Relaxed structures from a DFT study of these cases:
- a 2-atom Au cluster on Ru(0001), with a full layer of H in fcc hollows
- a single Au adatom on Ru(0001), with a full layer of H in fcc hollows
- a 3-atom Au cluster on Ru(0001), with a full layer of H in fcc hollows
- a 4-atom Au cluster on Ru(0001), with a full layer of H in fcc hollows
- a 5-atom Au cluster on Ru(0001), with a full layer of H in fcc hollows
- a 6-atom Au cluster on Ru(0001), with a full layer of H in fcc hollows

They can include metastable forms and reference structures, such as a clean host or a free molecule. Learned potentials proposed many of the starting structures, and made any amorphous part.

A slab (Au6H16Ru64), relaxed in r2SCAN+rVV10 with the first 32 atoms held:
86
Lattice="10.788 0 0 -5.394 9.3427 0 0 0 25.9" pbc="T T F"
Ru -0.002 1.559 2
Ru 2.695 1.559 2
Ru 5.392 1.559 2
Ru 8.089 1.559 2
Ru -1.35 3.894 2
Ru 1.347 3.894 2
Ru 4.044 3.894 2
Ru 6.741 3.894 2
Ru -2.699 6.23 2
Ru -0.002 6.23 2
Ru 2.695 6.23 2
Ru 5.392 6.23 2
Ru -4.047 8.566 2
Ru -1.35 8.566 2
Ru 1.347 8.566 2
Ru 4.044 8.566 2
Ru 1.347 0.78 4.126
Ru 4.044 0.78 4.126
Ru 6.741 0.78 4.126
Ru 9.438 0.78 4.126
Ru -0.002 3.116 4.126
Ru 2.695 3.116 4.126
Ru 5.392 3.116 4.126
Ru 8.089 3.116 4.126
Ru -1.35 5.452 4.126
Ru 1.347 5.452 4.126
Ru 4.044 5.452 4.126
Ru 6.741 5.452 4.126
Ru -2.699 7.787 4.126
Ru -0.002 7.787 4.126
Ru 2.695 7.787 4.126
Ru 5.392 7.787 4.126
Ru 0.004 1.56 6.238
Ru 8.082 1.56 6.239
Ru -1.351 3.899 6.24
Ru 1.344 3.896 6.194
Ru 6.741 3.896 6.194
Ru -2.696 6.229 6.241
Ru -0.006 6.229 6.24
Ru 2.697 6.224 6.239
Ru 5.388 6.224 6.239
Ru -4.044 8.572 6.239
Ru -1.351 8.564 6.194
Ru 1.342 8.572 6.239
Ru 4.043 8.566 6.231
Ru 2.686 1.554 6.255
Ru 5.399 1.555 6.255
Ru 4.043 3.905 6.255
Ru 4.042 0.737 8.295
Ru 9.436 0.743 8.323
Ru 0.015 3.126 8.348
Ru 2.657 3.138 8.295
Ru 5.429 3.139 8.295
Ru 8.07 3.126 8.346
Ru 1.346 5.432 8.348
Ru 6.738 5.432 8.347
Ru -2.683 7.8 8.347
Ru -0.02 7.798 8.346
Ru 2.727 7.807 8.323
Ru 5.358 7.807 8.321
Ru 1.349 0.783 8.428
Ru 6.735 0.784 8.427
Ru 4.042 5.448 8.428
Ru -1.352 5.453 8.355
H 4.043 2.338 9.096
H -1.352 2.389 9.309
H -4.005 6.984 9.307
H 1.301 6.984 9.309
H 4.043 7.016 9.382
H 2.7 9.342 9.381
H 5.385 9.341 9.382
H -2.633 4.713 9.519
H -0.071 4.713 9.52
H -1.353 6.931 9.519
H 0.785 1.997 9.561
H 7.295 1.998 9.56
H 2.709 5.329 9.561
H 5.375 5.328 9.561
H -3.275 9.031 9.561
H 0.569 9.034 9.56
Au 1.36 3.887 10.693
Au 6.727 3.887 10.693
Au -1.35 8.581 10.693
Au 2.639 1.527 10.93
Au 5.447 1.527 10.931
Au 4.043 3.959 10.93

A slab (Au6H16Ru64), relaxed in r2SCAN+rVV10 with the first 32 atoms held:
86
Lattice="10.788 0 0 -5.394 9.3427 0 0 0 25.9" pbc="T T F"
Ru -0.002 1.559 2
Ru 2.695 1.559 2
Ru 5.392 1.559 2
Ru 8.089 1.559 2
Ru -1.35 3.894 2
Ru 1.347 3.894 2
Ru 4.044 3.894 2
Ru 6.741 3.894 2
Ru -2.699 6.23 2
Ru -0.002 6.23 2
Ru 2.695 6.23 2
Ru 5.392 6.23 2
Ru -4.047 8.566 2
Ru -1.35 8.566 2
Ru 1.347 8.566 2
Ru 4.044 8.566 2
Ru 1.347 0.78 4.126
Ru 4.044 0.78 4.126
Ru 6.741 0.78 4.126
Ru 9.438 0.78 4.126
Ru -0.002 3.116 4.126
Ru 2.695 3.116 4.126
Ru 5.392 3.116 4.126
Ru 8.089 3.116 4.126
Ru -1.35 5.452 4.126
Ru 1.347 5.452 4.126
Ru 4.044 5.452 4.126
Ru 6.741 5.452 4.126
Ru -2.699 7.787 4.126
Ru -0.002 7.787 4.126
Ru 2.695 7.787 4.126
Ru 5.392 7.787 4.126
Ru 2.692 1.553 6.209
Ru 5.387 1.565 6.235
Ru 8.088 1.558 6.21
Ru -1.352 3.898 6.242
Ru 1.34 3.894 6.209
Ru 4.047 3.897 6.232
Ru 6.744 3.893 6.24
Ru -0.003 6.218 6.226
Ru 2.698 6.223 6.236
Ru 5.392 6.234 6.24
Ru -4.045 8.563 6.242
Ru -1.361 8.57 6.226
Ru 4.043 8.565 6.21
Ru 0.002 1.561 6.255
Ru -2.697 6.231 6.26
Ru 1.345 8.565 6.251
Ru 1.359 0.798 8.338
Ru 6.743 0.807 8.339
Ru 9.42 0.77 8.313
Ru 0.02 3.118 8.338
Ru 2.684 3.109 8.318
Ru 5.39 3.144 8.346
Ru 4.066 5.435 8.346
Ru 6.717 5.438 8.336
Ru -0.04 7.766 8.272
Ru 2.72 7.776 8.34
Ru 4.015 0.782 8.353
Ru 8.075 3.091 8.372
Ru 1.334 5.426 8.353
Ru -1.328 5.46 8.385
Ru -2.681 7.803 8.385
Ru 5.364 7.787 8.372
H 1.45 8.625 9.227
H 0.078 0.032 9.38
H 1.344 2.335 9.4
H -1.284 2.392 9.38
H 4.001 2.357 9.353
H -2.651 4.618 9.352
H 2.691 4.626 9.354
H 5.366 4.658 9.418
H -4.072 7.078 9.351
H 5.373 0.711 9.458
H -2.035 6.614 9.517
H 1.95 6.639 9.459
H 6.733 2.514 9.552
H 0.004 4.698 9.575
H 4.193 6.914 9.553
H -2.674 9.337 9.575
Au 7.872 1.483 10.711
Au 0.123 6.308 10.703
Au 3.87 8.413 10.712
Au -1.219 8.635 10.703
Au 1.206 8.484 11.82
Au 8.699 0.353 12.985

A slab (Au6H16Ru64), relaxed in r2SCAN+rVV10 with the first 32 atoms held:
86
Lattice="10.788 0 0 -5.394 9.3427 0 0 0 25.9" pbc="T T F"
Ru -0.002 1.559 2
Ru 2.695 1.559 2
Ru 5.392 1.559 2
Ru 8.089 1.559 2
Ru -1.35 3.894 2
Ru 1.347 3.894 2
Ru 4.044 3.894 2
Ru 6.741 3.894 2
Ru -2.699 6.23 2
Ru -0.002 6.23 2
Ru 2.695 6.23 2
Ru 5.392 6.23 2
Ru -4.047 8.566 2
Ru -1.35 8.566 2
Ru 1.347 8.566 2
Ru 4.044 8.566 2
Ru 1.347 0.78 4.126
Ru 4.044 0.78 4.126
Ru 6.741 0.78 4.126
Ru 9.438 0.78 4.126
Ru -0.002 3.116 4.126
Ru 2.695 3.116 4.126
Ru 5.392 3.116 4.126
Ru 8.089 3.116 4.126
Ru -1.35 5.452 4.126
Ru 1.347 5.452 4.126
Ru 4.044 5.452 4.126
Ru 6.741 5.452 4.126
Ru -2.699 7.787 4.126
Ru -0.002 7.787 4.126
Ru 2.695 7.787 4.126
Ru 5.392 7.787 4.126
Ru 2.692 1.546 6.219
Ru 5.394 1.548 6.236
Ru -1.348 3.891 6.244
Ru 1.337 3.897 6.207
Ru 6.748 3.897 6.205
Ru -2.694 6.229 6.228
Ru -0.004 6.233 6.235
Ru 2.691 6.239 6.212
Ru 5.401 6.234 6.216
Ru -4.05 8.564 6.245
Ru -1.351 8.567 6.224
Ru 4.039 8.566 6.239
Ru 0 1.563 6.254
Ru 8.089 1.56 6.253
Ru 4.048 3.89 6.254
Ru 1.35 8.565 6.25
Ru 9.441 0.765 8.326
Ru 2.643 3.082 8.284
Ru 5.444 3.115 8.295
Ru -1.348 5.464 8.349
Ru 1.321 5.461 8.327
Ru 4.067 5.494 8.291
Ru 6.752 5.457 8.344
Ru -2.685 7.783 8.343
Ru -0.018 7.781 8.342
Ru 1.35 0.779 8.388
Ru 4.039 0.754 8.352
Ru 6.734 0.787 8.39
Ru 0.023 3.131 8.406
Ru 8.068 3.129 8.381
Ru 2.726 7.767 8.39
Ru 5.375 7.772 8.352
H 2.792 4.624 9.142
H 4.048 2.462 9.163
H 5.326 4.756 9.312
H -1.345 2.434 9.361
H -4.042 7.007 9.37
H -1.351 7.007 9.409
H 1.312 7.056 9.365
H -5.338 9.299 9.368
H 2.633 9.294 9.367
H 7.38 1.941 9.545
H -2.681 4.706 9.494
H -0.034 4.687 9.505
H -2.748 9.251 9.482
H 0.054 9.279 9.511
H 0.753 1.991 9.568
H 4.046 7.488 9.717
Au 6.598 3.94 10.746
Au 5.403 1.505 10.8
Au 2.629 1.554 10.775
Au 1.508 4.067 10.782
Au 3.392 6.168 10.814
Au 4.071 3.731 11.747

A slab (Au6H16Ru64), relaxed in r2SCAN+rVV10 with the first 32 atoms held:
86
Lattice="10.788 0 0 -5.394 9.3427 0 0 0 25.9" pbc="T T F"
Ru -0.002 1.559 2
Ru 2.695 1.559 2
Ru 5.392 1.559 2
Ru 8.089 1.559 2
Ru -1.35 3.894 2
Ru 1.347 3.894 2
Ru 4.044 3.894 2
Ru 6.741 3.894 2
Ru -2.699 6.23 2
Ru -0.002 6.23 2
Ru 2.695 6.23 2
Ru 5.392 6.23 2
Ru -4.047 8.566 2
Ru -1.35 8.566 2
Ru 1.347 8.566 2
Ru 4.044 8.566 2
Ru 1.347 0.78 4.126
Ru 4.044 0.78 4.126
Ru 6.741 0.78 4.126
Ru 9.438 0.78 4.126
Ru -0.002 3.116 4.126
Ru 2.695 3.116 4.126
Ru 5.392 3.116 4.126
Ru 8.089 3.116 4.126
Ru -1.35 5.452 4.126
Ru 1.347 5.452 4.126
Ru 4.044 5.452 4.126
Ru 6.741 5.452 4.126
Ru -2.699 7.787 4.126
Ru -0.002 7.787 4.126
Ru 2.695 7.787 4.126
Ru 5.392 7.787 4.126
Ru 2.693 1.567 6.237
Ru 5.389 1.558 6.232
Ru 8.09 1.559 6.231
Ru -1.357 3.895 6.226
Ru 1.353 3.892 6.218
Ru 4.045 3.893 6.219
Ru 6.747 3.893 6.241
Ru -2.699 6.227 6.25
Ru 0.001 6.226 6.247
Ru 5.398 6.229 6.232
Ru -4.048 8.572 6.216
Ru -1.348 8.562 6.235
Ru 1.343 8.573 6.211
Ru 4.049 8.569 6.218
Ru 0 1.561 6.252
Ru 2.689 6.224 6.258
Ru 1.385 0.73 8.323
Ru 4.042 0.769 8.335
Ru 6.748 0.773 8.34
Ru 5.408 3.117 8.327
Ru 8.058 3.13 8.327
Ru -1.349 5.442 8.332
Ru 1.348 5.429 8.312
Ru 4.048 5.43 8.302
Ru -2.706 7.804 8.337
Ru 2.688 7.824 8.285
Ru 5.423 7.798 8.328
Ru 9.404 0.76 8.419
Ru 2.705 3.141 8.434
Ru -0.007 3.163 8.392
Ru 6.737 5.452 8.382
Ru -0.008 7.803 8.355
H 3.977 7.082 9.242
H 0.028 0.033 9.342
H -1.335 2.333 9.281
H 1.341 2.272 9.294
H 4.07 2.307 9.345
H -1.407 7.021 9.349
H 1.432 6.969 9.251
H 2.71 0.023 9.415
H 5.364 0.055 9.367
H 6.724 2.339 9.372
H 5.559 4.529 9.447
H 8.071 4.679 9.383
H -3.998 6.976 9.485
H -0.077 3.216 10.129
H 9.284 0.824 10.157
H 2.643 3.22 10.178
Au 2.823 4.848 10.743
Au -0.008 4.901 10.665
Au 5.287 6.23 10.75
Au 2.545 9.165 10.664
Au 0.641 7.399 11.163
Au 3.183 7.018 12.206

A slab (Au6H16Ru64), relaxed in RPBE with the first 32 atoms held:
86
Lattice="10.788 0 0 -5.394 9.3427 0 0 0 25.9" pbc="T T F"
Ru -0.002 1.559 2
Ru 2.695 1.559 2
Ru 5.392 1.559 2
Ru 8.089 1.559 2
Ru -1.35 3.894 2
Ru 1.347 3.894 2
Ru 4.044 3.894 2
Ru 6.741 3.894 2
Ru -2.699 6.23 2
Ru -0.002 6.23 2
Ru 2.695 6.23 2
Ru 5.392 6.23 2
Ru -4.047 8.566 2
Ru -1.35 8.566 2
Ru 1.347 8.566 2
Ru 4.044 8.566 2
Ru 1.347 0.78 4.126
Ru 4.044 0.78 4.126
Ru 6.741 0.78 4.126
Ru 9.438 0.78 4.126
Ru -0.002 3.116 4.126
Ru 2.695 3.116 4.126
Ru 5.392 3.116 4.126
Ru 8.089 3.116 4.126
Ru -1.35 5.452 4.126
Ru 1.347 5.452 4.126
Ru 4.044 5.452 4.126
Ru 6.741 5.452 4.126
Ru -2.699 7.787 4.126
Ru -0.002 7.787 4.126
Ru 2.695 7.787 4.126
Ru 5.392 7.787 4.126
Ru 1.347 3.894 6.245
Ru 6.741 3.894 6.245
Ru -1.35 8.565 6.245
Ru 0.004 1.561 6.283
Ru 2.692 1.557 6.314
Ru 5.396 1.557 6.314
Ru 8.084 1.561 6.283
Ru -1.35 3.897 6.283
Ru 4.044 3.899 6.315
Ru -2.697 6.229 6.283
Ru -0.004 6.229 6.283
Ru 2.696 6.224 6.283
Ru 5.392 6.224 6.283
Ru -4.042 8.569 6.283
Ru 1.342 8.569 6.283
Ru 4.044 8.566 6.279
Ru 4.044 0.755 8.402
Ru 9.438 0.75 8.412
Ru 0.013 3.12 8.441
Ru 2.674 3.128 8.403
Ru 5.414 3.128 8.403
Ru 8.075 3.12 8.441
Ru 1.35 5.437 8.441
Ru 6.738 5.437 8.441
Ru -1.35 5.451 8.43
Ru -2.687 7.797 8.441
Ru -0.012 7.797 8.441
Ru 2.721 7.802 8.412
Ru 5.367 7.802 8.412
Ru 1.351 0.782 8.519
Ru 6.737 0.782 8.519
Ru 4.044 5.447 8.519
H 4.044 2.337 9.328
H -1.35 2.374 9.432
H -4.015 6.99 9.432
H 1.315 6.989 9.432
H 4.044 7.014 9.491
H 2.701 9.341 9.49
H 5.387 9.341 9.49
H -2.638 4.707 9.603
H -0.062 4.707 9.603
H -1.35 6.938 9.604
H 0.868 2.039 9.667
H 7.221 2.039 9.667
H 2.715 5.234 9.667
H 5.373 5.235 9.667
H -3.197 9.078 9.667
H 0.498 9.078 9.668
Au 1.336 3.901 10.898
Au 6.752 3.901 10.898
Au -1.35 8.551 10.897
Au 2.615 1.511 11.258
Au 5.473 1.511 11.259
Au 4.044 3.986 11.262

A slab (Au6H16Ru64), relaxed in PBEsol with the first 32 atoms held:
86
Lattice="10.788 0 0 -5.394 9.3427 0 0 0 25.9" pbc="T T F"
Ru -0.002 1.559 2
Ru 2.695 1.559 2
Ru 5.392 1.559 2
Ru 8.089 1.559 2
Ru -1.35 3.894 2
Ru 1.347 3.894 2
Ru 4.044 3.894 2
Ru 6.741 3.894 2
Ru -2.699 6.23 2
Ru -0.002 6.23 2
Ru 2.695 6.23 2
Ru 5.392 6.23 2
Ru -4.047 8.566 2
Ru -1.35 8.566 2
Ru 1.347 8.566 2
Ru 4.044 8.566 2
Ru 1.347 0.78 4.126
Ru 4.044 0.78 4.126
Ru 6.741 0.78 4.126
Ru 9.438 0.78 4.126
Ru -0.002 3.116 4.126
Ru 2.695 3.116 4.126
Ru 5.392 3.116 4.126
Ru 8.089 3.116 4.126
Ru -1.35 5.452 4.126
Ru 1.347 5.452 4.126
Ru 4.044 5.452 4.126
Ru 6.741 5.452 4.126
Ru -2.699 7.787 4.126
Ru -0.002 7.787 4.126
Ru 2.695 7.787 4.126
Ru 5.392 7.787 4.126
Ru 0.004 1.56 6.231
Ru 2.688 1.555 6.245
Ru 5.399 1.555 6.245
Ru 8.084 1.56 6.231
Ru -1.35 3.897 6.232
Ru 1.345 3.896 6.192
Ru 4.044 3.903 6.245
Ru 6.743 3.896 6.192
Ru -2.697 6.229 6.232
Ru -0.003 6.229 6.232
Ru 2.697 6.225 6.232
Ru 5.391 6.225 6.232
Ru -4.044 8.57 6.232
Ru -1.35 8.563 6.192
Ru 1.343 8.57 6.232
Ru 4.044 8.566 6.224
Ru 4.044 0.744 8.284
Ru 9.438 0.746 8.312
Ru 0.012 3.123 8.335
Ru 2.664 3.134 8.284
Ru 5.424 3.134 8.284
Ru 8.076 3.122 8.335
Ru 1.348 5.436 8.335
Ru 6.74 5.436 8.335
Ru -1.35 5.452 8.332
Ru -2.686 7.796 8.335
Ru -0.014 7.796 8.335
Ru 2.725 7.804 8.313
Ru 5.363 7.804 8.312
Ru 1.349 0.781 8.404
Ru 6.739 0.781 8.404
Ru 4.044 5.449 8.404
H 4.044 2.337 9.129
H -1.35 2.385 9.311
H -4.006 6.985 9.311
H 1.306 6.985 9.311
H 4.044 7.019 9.369
H 2.704 9.339 9.369
H 5.384 9.339 9.369
H -2.635 4.71 9.501
H -0.065 4.71 9.501
H -1.35 6.935 9.501
H 0.766 1.988 9.567
H 7.321 1.989 9.567
H 5.38 5.349 9.567
H 2.707 5.351 9.567
H -3.291 9.016 9.567
H 0.59 9.017 9.567
Au 1.366 3.883 10.648
Au 6.721 3.883 10.648
Au -1.35 8.588 10.648
Au 5.448 1.527 10.85
Au 4.044 3.958 10.85
Au 2.64 1.527 10.85

A slab (Au6H16Ru64), relaxed in RPBE with the first 32 atoms held:
86
Lattice="10.788 0 0 -5.394 9.3427 0 0 0 25.9" pbc="T T F"
Ru -0.002 1.559 2
Ru 2.695 1.559 2
Ru 5.392 1.559 2
Ru 8.089 1.559 2
Ru -1.35 3.894 2
Ru 1.347 3.894 2
Ru 4.044 3.894 2
Ru 6.741 3.894 2
Ru -2.699 6.23 2
Ru -0.002 6.23 2
Ru 2.695 6.23 2
Ru 5.392 6.23 2
Ru -4.047 8.566 2
Ru -1.35 8.566 2
Ru 1.347 8.566 2
Ru 4.044 8.566 2
Ru 1.347 0.78 4.126
Ru 4.044 0.78 4.126
Ru 6.741 0.78 4.126
Ru 9.438 0.78 4.126
Ru -0.002 3.116 4.126
Ru 2.695 3.116 4.126
Ru 5.392 3.116 4.126
Ru 8.089 3.116 4.126
Ru -1.35 5.452 4.126
Ru 1.347 5.452 4.126
Ru 4.044 5.452 4.126
Ru 6.741 5.452 4.126
Ru -2.699 7.787 4.126
Ru -0.002 7.787 4.126
Ru 2.695 7.787 4.126
Ru 5.392 7.787 4.126
Ru 2.694 1.549 6.27
Ru 0.001 1.563 6.301
Ru 5.393 1.551 6.289
Ru 8.088 1.56 6.299
Ru -1.349 3.891 6.288
Ru 1.341 3.897 6.255
Ru 4.047 3.891 6.311
Ru 6.746 3.895 6.254
Ru -2.694 6.228 6.276
Ru -0.002 6.231 6.286
Ru 2.692 6.236 6.262
Ru 5.398 6.231 6.266
Ru -4.05 8.565 6.292
Ru -1.35 8.568 6.271
Ru 1.351 8.565 6.298
Ru 4.04 8.566 6.284
Ru 9.44 0.767 8.41
Ru 2.658 3.091 8.382
Ru 5.43 3.115 8.394
Ru -1.348 5.46 8.435
Ru 1.328 5.455 8.425
Ru 4.059 5.481 8.394
Ru 6.748 5.454 8.438
Ru -2.687 7.784 8.428
Ru -0.014 7.782 8.427
Ru 5.379 7.775 8.438
Ru 1.351 0.78 8.485
Ru 4.04 0.762 8.453
Ru 6.735 0.785 8.487
Ru 0.019 3.127 8.498
Ru 8.072 3.126 8.474
Ru 2.723 7.769 8.486
H 4.044 2.464 9.341
H 2.79 4.62 9.324
H 5.325 4.749 9.448
H -1.345 2.433 9.479
H -4.04 7.012 9.475
H -1.352 7.005 9.503
H 1.309 7.052 9.477
H -5.342 9.299 9.478
H 2.636 9.296 9.484
H -2.682 4.705 9.603
H -0.032 4.683 9.612
H -2.751 9.248 9.594
H 0.055 9.28 9.621
H 0.776 2.008 9.676
H 7.348 1.962 9.655
H 4.048 7.469 9.818
Au 6.618 3.957 10.938
Au 2.605 1.512 10.981
Au 5.421 1.47 11.007
Au 1.484 4.074 10.986
Au 3.419 6.194 11.012
Au 4.071 3.721 12.048

A slab (Au6H16Ru64), relaxed in PBEsol with the first 32 atoms held:
86
Lattice="10.788 0 0 -5.394 9.3427 0 0 0 25.9" pbc="T T F"
Ru -0.002 1.559 2
Ru 2.695 1.559 2
Ru 5.392 1.559 2
Ru 8.089 1.559 2
Ru -1.35 3.894 2
Ru 1.347 3.894 2
Ru 4.044 3.894 2
Ru 6.741 3.894 2
Ru -2.699 6.23 2
Ru -0.002 6.23 2
Ru 2.695 6.23 2
Ru 5.392 6.23 2
Ru -4.047 8.566 2
Ru -1.35 8.566 2
Ru 1.347 8.566 2
Ru 4.044 8.566 2
Ru 1.347 0.78 4.126
Ru 4.044 0.78 4.126
Ru 6.741 0.78 4.126
Ru 9.438 0.78 4.126
Ru -0.002 3.116 4.126
Ru 2.695 3.116 4.126
Ru 5.392 3.116 4.126
Ru 8.089 3.116 4.126
Ru -1.35 5.452 4.126
Ru 1.347 5.452 4.126
Ru 4.044 5.452 4.126
Ru 6.741 5.452 4.126
Ru -2.699 7.787 4.126
Ru -0.002 7.787 4.126
Ru 2.695 7.787 4.126
Ru 5.392 7.787 4.126
Ru 2.694 1.546 6.213
Ru 5.393 1.55 6.23
Ru -0.003 1.561 6.244
Ru 8.091 1.559 6.243
Ru -1.349 3.89 6.235
Ru 1.338 3.899 6.202
Ru 4.048 3.889 6.243
Ru 6.748 3.897 6.201
Ru -2.694 6.229 6.221
Ru -0.002 6.231 6.228
Ru 2.69 6.238 6.207
Ru 5.402 6.233 6.209
Ru -4.05 8.564 6.234
Ru -1.35 8.566 6.216
Ru 1.35 8.565 6.24
Ru 4.039 8.568 6.231
Ru 4.039 0.752 8.34
Ru 9.441 0.766 8.32
Ru 2.65 3.084 8.27
Ru 5.436 3.118 8.284
Ru -1.348 5.463 8.333
Ru 1.323 5.463 8.322
Ru 4.069 5.487 8.275
Ru 6.751 5.458 8.33
Ru -2.687 7.783 8.325
Ru -0.016 7.78 8.326
Ru 5.378 7.773 8.335
Ru 1.348 0.777 8.368
Ru 6.737 0.784 8.37
Ru 0.019 3.127 8.387
Ru 8.071 3.127 8.366
Ru 2.722 7.769 8.373
H 4.045 2.46 9.188
H 2.793 4.622 9.163
H 5.326 4.769 9.333
H -1.348 2.43 9.355
H -4.043 7.011 9.357
H -1.353 7.006 9.386
H 1.313 7.056 9.365
H -5.345 9.298 9.359
H 2.638 9.297 9.361
H 7.381 1.944 9.547
H -2.68 4.702 9.485
H -0.037 4.684 9.491
H -2.752 9.251 9.479
H 0.057 9.276 9.502
H 0.743 1.984 9.568
H 4.044 7.481 9.687
Au 2.64 1.544 10.73
Au 5.403 1.515 10.748
Au 6.603 3.932 10.703
Au 1.492 4.021 10.733
Au 3.303 6.158 10.76
Au 4.067 3.74 11.671
